Relaxed structures: amorphous Al39La33Hf21Si7 oxide

A learned potential made each cell by melting and quenching, and DFT then relaxed it at 0 K.

A cell of the glass, with its volume free (Al15Hf8La13O64Si3), relaxed in r2SCAN+rVV10:
103
Lattice="11.2501 0 0 0 11.2501 0 0 0 11.2501" pbc="T T T"
O 3.422 0.971 -0.001
O 2.6 4.157 0.032
Al 8.249 6.204 0
O 8.176 10.546 0.111
O 0.034 3.434 0.531
Al 9.496 3.895 0.635
O 5.193 2.907 0.672
O 7.646 4.649 0.721
O 1.181 6.696 0.716
O 8.811 7.618 0.867
O 7.713 1.717 1.057
Al 6.805 3.214 1.343
Al 3.853 3.959 1.273
La 3.101 10.206 1.315
Al 4.217 7.195 1.442
O 5.556 10.298 1.417
O 4.569 5.508 1.479
O 10.235 11.038 1.51
O 0.717 9.095 1.855
Hf 8.264 0.029 2.088
O 5.806 7.715 2.096
O 1.327 0.357 2.336
O 9.653 4.29 2.36
Al 1.216 7.389 2.382
O 2.997 7.876 2.521
Si 0.177 10.471 2.477
Al 9.032 7.798 2.601
O 3.313 3.263 2.765
O 8.088 9.323 2.815
O 10.688 7.163 2.939
O 6.35 3.426 2.996
Hf 5.938 9.416 3.199
La 6.232 5.642 3.474
O 9.007 1.216 3.635
O 6.77 0.017 3.66
Hf 10.769 5.162 3.665
O 1.516 6.017 3.707
La 4.893 1.747 3.84
O 4.118 10.401 3.772
O 8.311 6.839 3.883
O 0.732 3.551 3.994
O 10.755 10.33 3.952
Hf 2.659 4.247 4.415
La 11.115 1.563 4.513
O 4.151 5.591 4.525
O 5.546 8.115 4.825
O 1.663 9.156 4.778
Al 7.819 0.809 4.864
Al 2.837 10.466 5.003
O 2.07 0.749 5.075
La 3.091 7.42 5.293
O 9.813 5.002 5.388
Al 0.047 9.472 5.401
O 6.687 1.954 5.45
O 3.832 2.893 5.47
Hf 8.838 6.656 5.875
O 6.843 6.053 6.001
O 10.406 8.077 6.027
O 8.612 11.076 6.11
Si 6.123 7.515 6.222
O 1.907 4.446 6.373
O 3.539 9.831 6.533
O 7.489 8.347 6.625
O 0.129 10.56 6.755
O 10.813 2.04 6.927
La 2.204 2.036 7.007
O 6.066 10.662 7.115
Al 7.669 10.004 7.174
O 1.488 7.094 7.251
O 4.942 7.327 7.288
La 6.162 2.125 7.62
Al 10.989 7.42 7.647
Si 4.528 10.531 7.645
Hf 10.01 0.347 7.746
O 9.601 6.322 7.734
O 4.038 0.814 7.817
Al 1.794 5.441 7.762
O 7.254 4.174 8.193
O 8.411 1.63 8.256
La 9.554 3.912 8.298
O 8.572 10.16 8.65
O 3.222 5.339 8.793
La 5.723 5.587 8.837
O 0.561 5.121 8.966
O 4.498 9.705 9.04
O 0.037 8.291 9.101
O 1.808 2.631 9.215
O 4.625 3.11 9.38
La 2.452 8.496 9.406
Al 3.047 3.785 9.632
O 10.404 0.441 9.758
O 6.265 0.966 9.946
Hf 8.281 1.052 10.243
O 7.019 6.896 10.193
O 9.099 2.859 10.478
Al 4.836 1.757 10.6
La 6.26 9.173 10.735
O 1.52 10.108 10.684
O 9.818 5.409 10.844
La 10.336 9.364 10.8
Hf 0.646 5.132 10.965
La 1.065 1.393 11.068
O 4.018 8.131 11.2

A cell of the glass, with its volume free (Al15Hf8La13O62Si2), relaxed in r2SCAN+rVV10:
100
Lattice="11.0322 0 0 0 11.0322 0 0 0 11.0322" pbc="T T T"
O 9.36 0.392 0.034
O 9.376 3.441 0.292
O 7.759 6.445 0.441
O 6.653 4.125 0.509
O 3.325 10.784 0.741
Al 8.573 4.847 0.979
La 3.527 3.448 1.119
O 10.025 5.95 1.269
O 3.391 5.996 1.253
La 5.822 10.701 1.292
O 1.107 4.009 1.441
La 5.621 6.514 1.436
Al 0.81 2.209 1.64
Hf 9.057 7.796 1.569
O 10.854 8.608 1.687
O 0.762 0.197 1.777
O 5.009 8.601 1.843
O 5.146 1.849 1.863
O 7.885 1.274 2.131
Hf 9.653 0.233 2.19
Al 2.567 0.282 2.214
La 1.173 6.161 2.342
O 8.226 9.662 2.305
O 2.386 2 2.502
Hf 6.727 2.835 2.507
O 10.381 2.151 2.687
O 8.303 4.22 2.664
O 5.165 4.406 2.757
O 2.141 8.716 2.915
Al 0.444 8.974 3.353
O 8.42 7.33 3.492
O 3.672 10.793 3.482
Al 9.655 3.477 3.637
Hf 4.057 8.782 3.566
O 2.749 4.989 3.804
O 4.784 6.721 3.91
O 10.322 10.18 3.871
Si 4.354 5.139 3.975
O 10.657 4.866 4.066
O 5.956 9.591 4.138
O 0.199 7.434 4.176
O 6.49 2.308 4.368
Hf 7.972 9.295 4.369
La 4.247 1.652 4.852
Hf 9.711 6.477 5.013
O 9.076 2.87 5.181
O 8.332 0.055 5.253
O 4.806 4.49 5.376
Al 7.711 1.704 5.478
O 1.995 2.452 5.612
O 3.966 8.558 5.653
La 1.569 4.567 5.83
O 9.237 8.395 5.83
Al 5.482 9.609 5.999
O 5.728 0.293 6.137
O 6.8 8.467 6.121
O 2.987 0.131 6.325
O 7.952 6.078 6.368
La 5.385 6.359 6.638
O 0.944 8.901 6.624
O 10.697 5.722 6.68
La 10.206 10.528 6.819
Al 2.343 1.603 7.117
O 7.406 2.244 7.108
Al 8.051 7.752 7.121
Hf 2.788 9.417 7.126
O 3.354 5.468 7.425
O 4.036 2.167 7.499
La 8.663 4.055 7.523
O 4.912 9.314 7.804
O 1.114 0.639 8.009
La 6.158 0.665 8.346
O 1.762 3.112 8.288
La 0.367 7.472 8.379
O 9.207 8.032 8.383
Hf 3.791 3.855 8.544
O 8.493 10.778 8.45
O 6.828 7.436 8.662
O 5.982 4.455 8.777
O 2.439 8.705 8.936
O 10.101 2.478 8.966
Al 0.723 1.89 9.148
Al 5.484 8.525 9.312
O 9.294 5.629 9.419
O 10.909 9.672 9.445
Al 8.304 7.111 9.742
O 7.396 2.335 9.818
Al 9.241 10.022 9.851
O 4.807 2.727 10.131
Si 6.262 3.48 10.085
O 2.88 4.726 10.106
O 4.558 7.28 10.189
O 6.02 9.957 10.17
Al 9.057 2.021 10.359
La 0.231 4.579 10.403
Al 3.074 6.425 10.587
O 1.364 6.888 10.656
O 1.014 2.066 10.849
O 8.656 8.612 10.769
La 1.585 9.504 10.987

A cell of the glass, with its volume free (Al14Hf8La12O61Si3), relaxed in r2SCAN+rVV10:
98
Lattice="10.9121 0 0 0 10.9121 0 0 0 10.9121" pbc="T T T"
O 0.797 3.175 0.017
La 7.086 8.192 0.218
O 4.879 7.427 0.287
O 8.535 3.46 0.584
O 3.532 5.117 0.636
O 0.674 0.567 0.671
La 9.921 5.39 0.79
Al 3.628 8.562 0.771
O 8.744 9.74 1.027
O 4.485 10.063 1.147
O 3.405 2.33 1.426
Hf 2.106 3.971 1.354
O 7.009 0.949 1.526
O 8.596 6.995 1.971
O 1.025 5.47 2.162
O 2.958 7.89 2.253
O 0.066 8.039 2.296
Al 0.483 0.939 2.45
O 9.623 1.025 2.484
O 5.468 3.418 2.58
La 5.051 5.911 2.614
O 1.012 2.618 2.724
La 7.624 2.916 2.759
Al 1.502 7.071 2.774
Hf 8.107 10.657 2.76
Si 4.039 2.75 2.866
Si 9.53 7.768 3.023
O 5.759 7.951 3.157
O 3.154 4.135 3.314
O 9.629 4.074 3.368
La 4.097 9.917 3.43
O 7.152 5.262 3.73
O 1.301 0.004 3.76
O 8.878 9.048 3.77
O 6.362 10.279 3.946
O 3.88 1.596 3.956
Al 0.153 3.342 4.047
O 9.771 6.855 4.38
O 1.725 6.9 4.486
O 8.033 0.938 4.595
Hf 8.687 5.202 4.831
O 10.696 1.913 5.101
O 4.529 5.977 5.078
La 6.864 8.01 5.11
Hf 2.617 5.107 5.179
Al 6.42 0.425 5.376
Al 1.078 0.691 5.387
O 0.723 4.349 5.356
O 5.917 2.103 5.58
Al 9.044 1.772 5.669
O 4.537 10.838 5.727
Al 4.08 1.717 5.795
O 8.581 3.46 5.897
La 0.177 8.109 6.12
O 3.676 3.576 6.261
O 2.304 1.468 6.361
O 7.746 6.033 6.412
O 4.856 8.269 6.47
O 0.273 10.506 6.543
Al 4.386 6.614 6.762
O 2.625 6.225 6.866
O 6.736 10.235 6.853
O 8.884 8.448 7.054
Al 4.937 9.885 7.153
O 9.107 1.338 7.338
La 6.134 3.571 7.367
O 10.503 6.169 7.615
La 10.254 3.643 7.692
O 4.609 1.625 7.795
Al 10.313 0.218 7.932
O 5.377 5.772 7.943
Hf 2.96 2.756 8.089
Hf 8.49 6.725 8.207
Al 7.774 9.588 8.24
O 1.204 8.34 8.297
O 1.438 4.149 8.358
Hf 1.435 6.179 8.63
O 4.027 9.871 8.628
O 7.047 8.019 8.763
O 8.417 4.645 8.869
Al 2.784 8.734 9.029
O 9.432 10.079 9.016
O 10.91 1.427 9.14
O 3.279 7.024 9.144
O 4.171 3.852 9.202
O 6.75 2.518 9.632
O 2.503 1.484 9.706
O 6.902 10.478 9.654
Hf 4.658 5.709 9.939
Al 7.434 4.002 10.239
O 9.113 7.169 10.159
La 4.909 0.85 10.277
Si 1.052 1.638 10.404
O 0.72 6.376 10.444
La 8.509 0.96 10.614
La 10.827 8.769 10.693
O 2.286 9.048 10.671
O 6.49 5.369 10.786

A cell of the glass, with its volume free (Al15Hf8La13O64Si3), relaxed in r2SCAN+rVV10:
103
Lattice="11.0465 0 0 0 11.0465 0 0 0 11.0465" pbc="T T T"
La 7.84 6.95 0.115
O 0.954 8.659 0.121
La 7.535 2.505 0.304
O 3.533 10.602 0.34
Hf 4.332 8.681 0.444
Si 7.164 10.207 0.394
O 9.597 1.61 0.742
Al 10.698 4.789 0.85
O 6.352 0.422 1.013
O 5.417 7 1.003
O 2.67 2.086 1.136
O 3.737 4.817 1.15
Hf 0.449 2.018 1.353
O 8.133 9.498 1.485
O 0.169 6.228 1.635
Al 1.059 7.671 1.558
O 0.124 10.939 1.555
O 6.352 4.772 1.659
Si 4.978 5.629 1.796
O 2.844 7.912 1.761
O 10.643 3.683 2.274
O 5.029 9.562 2.349
La 2.065 10.332 2.37
Al 5.4 0.271 2.511
Al 3.709 2.439 2.517
O 8.103 3.206 2.479
O 8.195 6.496 2.48
O 5.495 2.254 2.564
Al 7.629 4.869 2.917
O 0.565 8.53 3.041
La 9.503 10.896 3.231
O 3.774 0.716 3.286
O 0.937 1.518 3.275
O 4.762 6.05 3.369
La 6.678 8.086 3.382
Al 7.032 2.254 3.654
O 2.911 3.35 3.746
O 6.668 0.368 3.792
Al 9.686 3.32 3.755
La 10.164 7.01 4.223
O 8.707 1.888 4.347
La 2.995 7.593 4.303
O 8.822 4.803 4.35
O 8.587 9.058 4.403
O 6.625 3.801 4.583
Al 1.498 2.662 4.663
O 2.581 9.821 4.942
Al 3.428 0.296 4.97
O 10.899 3.152 5.044
O 1.199 6.507 5.117
O 5.735 8.921 5.276
La 4.3 4.385 5.357
O 7.23 6.39 5.442
Al 6.315 10.578 5.364
O 10.352 10.844 5.445
O 2.258 1.331 5.701
Si 7.46 4.781 5.748
O 4.91 0.465 5.837
Al 9.063 9.647 6.076
O 2.131 3.757 6.267
O 3.796 6.536 6.253
O 10.285 8.33 6.322
O 7.765 11.029 6.256
La 9.629 1.87 6.632
O 8.505 4.075 6.812
O 6.117 4.703 6.913
La 0.989 10.24 6.888
O 4.284 2.544 7.213
La 5.883 7.441 7.236
Al 2.439 2.262 7.322
La 1.597 5.786 7.255
O 7.949 8.748 7.368
Al 4.875 0.701 7.621
O 0.73 1.566 7.713
O 5.59 10.041 7.901
O 10.405 5.884 8.044
O 9.636 10.531 8.046
Hf 9.63 7.753 8.208
O 3.213 0.591 8.341
O 6.419 1.422 8.295
Hf 7.444 10.615 8.294
O 0.772 8.375 8.454
Hf 5.481 3.524 8.562
O 7.929 6.512 8.745
Hf 8.92 4.677 8.788
O 9.908 2.918 8.942
O 2.168 3.157 8.962
O 4.247 5.031 9.052
Al 0.52 2.508 9.325
O 7.171 3.911 9.55
Al 1.766 7.861 9.817
O 3.473 8.221 9.798
O 1.787 6.082 9.88
O 9.347 8.331 10.092
O 4.529 2.589 10.193
O 7.983 10.98 10.248
Hf 3.124 1.158 10.33
O 1.036 1.14 10.382
Hf 2.874 4.513 10.384
La 10.362 10.388 10.476
O 6.251 9.086 10.703
O 9.268 5.003 10.881
O 0.743 3.687 10.977

A cell of the glass, with its volume free (Al16Hf8La12O62Si2), relaxed in r2SCAN+rVV10:
100
Lattice="11.0183 0 0 0 11.0183 0 0 0 11.0183" pbc="T T T"
O 10.283 9.036 0.073
Hf 4.599 0.854 0.281
Al 4.607 3.644 0.424
O 8.602 4.266 0.555
La 1.723 6.882 0.738
O 5.862 10.333 0.679
O 3.099 10.771 0.823
Al 4.871 6.287 0.953
Al 7.177 3.5 1.144
O 1.016 4.446 1.074
O 9.031 10.937 1.151
O 6.102 7.502 1.328
O 8.965 7.219 1.384
O 5.825 4.686 1.595
Al 9.309 9.056 1.623
O 4.547 2.335 1.703
Hf 9.945 5.226 1.774
La 0.924 10.951 1.969
O 1.85 8.702 2.247
O 3.686 6.466 2.259
O 7.405 2.293 2.438
Hf 7.453 0.171 2.548
O 7.719 9.185 2.477
O 1.841 2.109 2.556
Al 1.22 3.716 2.629
La 4.18 8.975 2.592
O 0.277 6.513 2.674
Hf 7.475 7.204 2.836
O 10.514 3.668 3.036
O 10.381 9.279 3.006
O 8.479 5.45 3.339
O 5.649 0.16 3.458
La 5.339 3.095 3.712
O 2.249 4.521 3.855
Al 3.283 5.925 3.852
O 5.799 7.405 3.983
Hf 0.633 7.97 3.959
O 8.665 0.049 4.116
O 1.818 10.979 4.089
Al 2.199 1.682 4.186
O 2.663 7.46 4.492
O 8.678 7.737 4.46
La 9.328 2.411 4.707
O 4.683 5.278 4.805
O 3.813 1.624 4.908
Al 9.154 9.437 4.891
O 4.094 9.552 4.9
Al 4.768 0.108 4.97
Al 9.04 5.968 5.051
O 6.785 2.23 5.338
O 0.93 2.331 5.261
Si 5.715 6.467 5.309
O 10.828 6.558 5.386
O 10.878 9.175 5.541
O 9.487 4.356 5.784
O 7.19 6.006 5.815
Al 3.442 8.314 6.021
La 0.912 4.621 6.118
La 1.172 0.101 6.33
O 4.952 7.362 6.454
O 8.345 9.504 6.506
O 5.543 0.258 6.643
O 9.932 0.705 6.799
Si 6.28 1.773 6.797
O 2.3 7.205 6.902
O 3.299 9.647 7.348
O 5.19 2.777 7.451
Al 9.633 9.913 7.656
O 7.502 1.784 7.823
Hf 0.533 7.585 7.753
La 7.222 7.677 7.822
Al 4.793 10.303 8.024
O 0.221 5.673 8.128
O 0.404 9.756 8.059
O 1.999 1.264 8.178
Al 9.166 1.421 8.196
O 2.513 4.179 8.183
O 9.606 8.19 8.373
Hf 3.469 2.476 8.495
O 5.85 5.766 8.629
La 3.783 6.442 8.739
O 9.682 2.872 8.944
La 7.377 4.101 8.942
O 5.528 9.026 8.92
O 8.498 5.973 8.997
O 9.075 10.913 9.099
O 4.385 0.484 9.255
O 1.59 7.765 9.485
La 2.049 10.203 9.624
La 0.411 4.005 9.769
Hf 9.261 7.307 10.234
O 7.52 8.256 10.26
O 3.516 2.59 10.453
Al 9.877 10.73 10.625
O 0.414 0.483 10.702
O 6.186 2.908 10.776
Al 5.887 8.7 10.766
O 3.924 5.19 10.916
O 10.648 5.999 10.918
O 4.227 7.804 10.916

A cell of the glass, with its volume free (Al14Hf8La12O61Si3), relaxed in r2SCAN+rVV10:
98
Lattice="10.9014 0 0 0 10.9014 0 0 0 10.9014" pbc="T T T"
Hf 5.313 10.278 0.008
O 10.399 6.285 0.324
O 6.179 3.264 0.366
La 8.397 4.549 0.474
Al 3.149 5.103 0.569
O 4.172 6.506 0.652
O 8.468 9.617 0.657
Al 0.488 4.856 0.761
O 6.396 0.684 1.046
O 1.488 2.982 1.072
O 7.85 6.914 1.08
O 1.637 9.388 1.277
O 3.929 3.902 1.726
La 10.336 8.046 1.673
O 4.393 9.736 1.659
Hf 8.468 0.578 1.767
Si 5.57 3.603 1.84
O 1.869 5.583 1.933
O 10.28 4.357 2.079
O 10.447 0.761 2.402
Al 2.597 2.889 2.427
O 6.456 4.87 2.416
O 8.411 2.474 2.506
La 3.523 7.8 2.582
O 5.645 2.446 2.919
Hf 7.252 6.745 3.086
O 2.972 1.398 3.239
Hf 10.224 2.726 3.255
La 1.505 10.483 3.319
La 5.342 0.136 3.443
O 5.724 7.795 3.413
O 1.131 8.066 3.438
O 7.705 10.728 3.421
O 8.833 7.952 3.473
O 1.537 3.555 3.738
Al 1.439 5.327 3.66
O 10.892 5.874 4.46
O 3.637 9.427 4.471
O 9.298 3.702 4.698
La 6.672 3.466 4.759
O 4.252 4.27 4.752
O 2.459 6.292 4.836
O 7.741 5.86 4.903
O 10.59 1.592 5.237
La 8.501 9.514 5.159
O 0.303 9.684 5.257
O 5.018 1.551 5.358
Al 9.449 5.437 5.382
Hf 0.752 7.648 5.386
La 3.002 2.402 5.582
O 6.264 9.808 5.713
Al 4.741 8.933 5.773
O 7.764 1.883 6.09
Hf 4.001 5.652 6.082
O 5.094 7.274 6.229
Al 0.122 0.237 6.316
Al 9.361 2.629 6.277
O 9.858 7.132 6.36
O 1.706 0.678 6.944
O 9.176 4.466 6.889
O 5.744 4.618 6.895
O 9.598 10.477 7.11
O 1.816 7.914 7.161
La 6.09 0.773 7.259
O 4.013 9.602 7.288
O 3.113 4.656 7.605
La 7.422 6.283 7.569
O 4.064 2.106 7.859
O 9.957 2.284 7.952
Si 2.978 8.626 8.086
O 0.667 4.843 8.179
Al 9.992 3.979 8.516
Hf 2.642 0.959 8.715
Hf 5.154 3.875 8.677
O 6.633 2.613 8.888
La 10.614 7.029 8.933
O 3.695 7.471 8.94
Si 2.116 4.423 8.954
O 8.366 8.018 9.121
O 2.277 9.689 9.123
O 1.788 2.774 9.168
O 8.852 5.242 9.19
O 5.924 5.705 9.349
La 9.256 10.747 9.312
O 6.77 0.079 9.493
O 3.643 4.21 9.953
O 3.974 0.544 10.131
Al 4.932 6.969 10.061
O 0.875 0.653 10.184
O 10.762 8.986 10.18
O 1.71 5.338 10.343
Al 6.867 1.73 10.43
O 10.476 3.65 10.376
O 5.948 8.37 10.444
Al 0.716 2.35 10.542
Al 1.291 9.867 10.572
Al 7.699 8.192 10.748
O 8.6 1.619 10.816
